Relaxed point defects in MgZn2Te2S (Imm2)

Each is one defect in a periodic cell, named by the atoms that it adds and removes. Nearby atoms may have rearranged, and its site needn't be the most stable one. Unless it was free, the lattice is the bulk crystal's, which may come from another functional.

Te in place of one Zn atom (Mg16S16Te33Zn31, charge +2), relaxed in r2SCAN+rVV10:
96
Lattice="0 -8.4645 11.8922 0 -8.4645 -11.8922 12.5519 -8.4645 0" pbc="T T T"
Te 8.369 -14.819 -10.691
Te 4.165 -10.562 -10.652
Zn 10.585 -14.801 -9.259
Zn 1.924 -10.654 -9.293
Mg 6.28 -14.823 -8.871
Te 10.413 -16.927 -7.728
Te 2.061 -12.711 -7.705
Te 10.421 -12.691 -7.724
Te 1.752 -8.464 -7.697
S 6.265 -12.697 -7.604
Zn 4.308 -12.782 -6.374
Zn 8.191 -16.931 -6.269
Zn 8.208 -12.705 -6.287
Te 4.287 -8.467 -6.295
Mg 12.497 -12.669 -5.89
Mg 12.301 -16.929 -5.712
Te 8.371 -10.572 -4.769
Te 8.346 -19.05 -4.742
Te 4.149 -14.816 -4.731
Te 8.347 -14.81 -4.743
S 12.475 -19.085 -4.593
S 12.475 -14.773 -4.594
Te 4.02 -10.763 -4.587
Te 4.021 -6.168 -4.589
Zn 10.528 -19.075 -3.279
Zn 1.909 -14.837 -3.316
Zn 10.528 -14.783 -3.279
Zn 10.59 -10.568 -3.322
Zn 1.709 -10.594 -3.141
Zn 1.711 -6.335 -3.143
Mg 6.263 -19.041 -2.907
Mg 6.264 -14.818 -2.908
Mg 6.343 -10.58 -2.881
Mg 6.343 -6.349 -2.882
Te 10.429 -21.195 -1.773
Te 2.098 -16.929 -1.757
Te 10.425 -16.929 -1.786
Te 10.43 -12.664 -1.772
Te 10.417 -8.465 -1.779
Te 2.106 -12.745 -1.74
Te 2.08 -8.464 -1.711
S 6.248 -8.465 -1.653
Te 2.106 -4.185 -1.741
S 6.247 -16.929 -1.642
S 6.252 -12.698 -1.646
Zn 8.212 -21.184 -0.353
Zn 8.202 -16.929 -0.363
Zn 8.212 -12.674 -0.352
Zn 4.315 -16.93 -0.332
Zn 4.334 -12.701 -0.302
Zn 4.336 -8.465 -0.304
Zn 8.204 -8.464 -0.343
Zn 4.333 -4.228 -0.303
Mg 12.521 -8.465 0.029
Mg 12.517 -21.177 0.056
Mg 12.49 -16.928 0.082
Mg 12.518 -12.682 0.057
Te 8.435 -19.059 1.142
Te 8.434 -14.799 1.143
Te 4.165 -14.832 1.24
Te 4.166 -10.584 1.215
Te 8.37 -10.573 1.202
Te 4.167 -6.345 1.215
S 12.534 -23.294 1.327
S 0.009 -10.597 1.307
S 12.533 -10.565 1.328
S 0.008 -6.331 1.309
Zn 10.627 -19.055 2.616
Zn 10.626 -14.799 2.62
Zn 1.924 -14.739 2.598
Zn 1.936 -10.565 2.619
Zn 10.585 -10.589 2.635
Zn 1.936 -6.362 2.619
Mg 6.369 -19.109 2.937
Mg 6.368 -14.752 2.938
Mg 6.28 -10.573 3.021
S 6.639 -16.931 4.049
Te 10.563 -16.928 4.135
Te 2.06 -12.682 4.186
Te 10.421 -12.699 4.17
Te 2.13 -8.463 4.171
S 6.264 -12.699 4.288
S 6.278 -8.466 4.292
Zn 4.307 -12.613 5.517
Zn 8.394 -16.93 5.573
Zn 8.206 -12.689 5.606
Zn 4.346 -8.465 5.584
Mg 12.498 -12.726 6.004
Mg 0.046 -8.465 6.002
Te 8.37 -14.823 7.122
Te 4.149 -10.579 7.161
S 12.533 -19.034 7.27
S 12.533 -14.825 7.27
Zn 10.59 -14.826 8.57
Zn 1.909 -10.558 8.575
S 6.252 -12.696 10.246

One Mg vacancy (Mg15S16Te32Zn32, charge -2), relaxed in r2SCAN+rVV10:
95
Lattice="0 -8.4645 11.8922 0 -8.4645 -11.8922 12.5519 -8.4645 0" pbc="T T T"
Te 8.394 -14.828 -10.718
Te 4.155 -10.566 -10.717
Zn 10.697 -14.808 -9.358
Zn 1.851 -10.586 -9.357
Mg 6.293 -14.81 -8.909
Mg 6.256 -10.585 -8.909
Te 10.456 -16.929 -7.781
Te 2.094 -8.465 -7.781
Te 2.109 -12.682 -7.733
Te 10.441 -12.713 -7.733
S 6.274 -12.697 -7.618
Zn 8.25 -16.929 -6.349
Zn 4.327 -12.712 -6.303
Zn 8.223 -12.682 -6.304
Zn 4.3 -8.464 -6.349
Mg -0.001 -8.465 -5.956
Mg 12.551 -21.183 -5.909
Mg -0.001 -4.212 -5.909
Te 8.376 -19.039 -4.776
Te 4.16 -14.819 -4.753
Te 8.376 -14.82 -4.776
Te 4.174 -10.574 -4.776
Te 8.389 -10.575 -4.753
Te 4.174 -6.355 -4.776
S 12.551 -14.818 -4.658
S -0.001 -10.577 -4.658
Zn 10.607 -19.061 -3.341
Zn 1.935 -14.926 -3.27
Zn 10.606 -14.797 -3.341
Zn 1.943 -10.595 -3.341
Zn 10.613 -10.467 -3.27
Zn 1.943 -6.334 -3.341
Mg 6.27 -19.038 -2.945
Mg 6.27 -14.821 -2.944
Mg 6.279 -10.574 -2.945
Mg 6.279 -6.356 -2.945
Te 10.45 -21.174 -1.809
Te 10.438 -16.929 -1.803
Te 2.098 -12.708 -1.81
Te 10.45 -12.685 -1.809
Te 2.111 -8.465 -1.801
Te 2.097 -4.221 -1.809
Te 1.921 -16.929 -1.652
S 6.261 -16.93 -1.667
S 6.274 -12.697 -1.678
S 6.287 -8.465 -1.669
Te 10.627 -8.464 -1.652
Zn 8.33 -8.465 -0.452
Zn 8.23 -21.183 -0.368
Zn 4.217 -16.93 -0.449
Zn 8.203 -16.929 -0.362
Zn 4.318 -12.719 -0.368
Zn 8.23 -12.675 -0.368
Zn 4.346 -8.465 -0.362
Zn 4.318 -4.21 -0.368
Mg 12.549 -16.93 0.019
Mg 12.55 -21.176 0.057
Mg 12.55 -12.684 0.058
Te 8.385 -19.052 1.18
S -0.001 -14.791 1.23
Te 4.155 -14.828 1.175
Te 8.385 -14.807 1.18
Te 4.164 -10.587 1.179
Te 8.394 -10.565 1.174
S 12.551 -10.604 1.231
Te 4.164 -6.342 1.179
S 12.55 -19.026 1.304
S 12.55 -14.834 1.305
Zn 1.852 -14.808 2.535
Zn 10.697 -10.585 2.534
Zn 10.612 -19.057 2.627
Zn 10.612 -14.802 2.627
Zn 1.936 -10.592 2.625
Zn 1.936 -6.337 2.626
Mg 6.256 -14.809 2.983
Mg 6.293 -10.585 2.983
Te 10.442 -16.929 4.164
Te 2.109 -12.712 4.159
Te 10.441 -12.681 4.159
Te 2.107 -8.465 4.164
S 6.271 -16.929 4.259
S 6.275 -12.697 4.274
S 6.279 -8.465 4.26
Zn 8.202 -16.929 5.589
Zn 4.327 -12.682 5.589
Zn 8.223 -12.712 5.588
Zn 4.347 -8.465 5.59
Mg 12.55 -16.93 6.004
Te 8.388 -14.819 7.139
Te 4.16 -10.575 7.14
S 12.55 -19.041 7.264
S 12.55 -14.818 7.264
Zn 10.613 -14.926 8.622
Zn 1.935 -10.468 8.623
S 6.274 -12.697 10.215
